Computed properties of BaSrPCl (P4/mmm)

This crystal was built from BaPbAsCl (Pmm2; itself a randomly generated crystal) by replacing Pb by Sr, then replacing As by P.

Structure relaxed by PBEsol in our DFT code. Also run on that structure: all-electron LDA (FLEUR). Relaxed separately: the machine-learned potential PET-OMat-S and r2SCAN (our DFT code).

Computing times, on virtual CPUs of a shared Intel Xeon (Granite Rapids) server
Method | k-points | One run
PBEsol (our DFT code) | 8×6×8 | 16 s on 1 CPU
LDA (FLEUR) | 8×6×8 | not given
r2SCAN (our DFT code) | 8×6×8 | 30 s on 1 CPU
PET-OMat-S | n/a | under 1 s on 1 CPU
One run is the wall time to compute the 4-atom cell from scratch, at fixed geometry with those k-points, plus any analysis of its bands, orbitals and charges, which differs between methods.

The density of states is a broadened average over interpolated bands, and can be 20% or more from the value at the Fermi level itself. The formation energy's elemental references include orthorhombic P. The Fermi velocity is from interpolated bands, which at times puts it 10 to 20% too low.

data_BaSrPCl
_symmetry_space_group_name_H-M 'P4/mmm'
_symmetry_Int_Tables_number 123
_cell_length_a 4.409
_cell_length_b 4.409
_cell_length_c 6.23
_cell_angle_alpha 90
_cell_angle_beta 90
_cell_angle_gamma 90
loop_
_atom_site_label
_atom_site_fract_x
_atom_site_fract_y
_atom_site_fract_z
Cl1 0.5 0.5 0
P1 0 0 0.5
Ba1 0 0 0
Sr1 0.5 0.5 0.5

Property | PBEsol | PET-OMat-S | r2SCAN | LDA
Formation energy (eV/atom) | −1.649 | −1.653 | −1.882 | n/a
Volume per atom (Å³) | 30.28 | 32.19 | 31.71 | n/a
Bulk modulus (GPa) | 40 | 35 | 39 | n/a
Density of states at E_F (states/eV per atom) | 0.13 | n/a | 0.06 | 0.15
Shear modulus (GPa) | 23 | 21 | 24 | n/a
Debye temperature from elasticity (K) | 256 | 245 | 264 | n/a
Highest phonon at Γ (cm⁻¹) | 193 | 182 | 195 | n/a
Mean Fermi velocity (10⁵ m/s) | n/a | n/a | n/a | 2.8

It has no band gap in PBEsol, and the states at the Fermi level are mainly P p and Ba d.

At 0 K, PBEsol finds no imaginary vibration at the zone centre.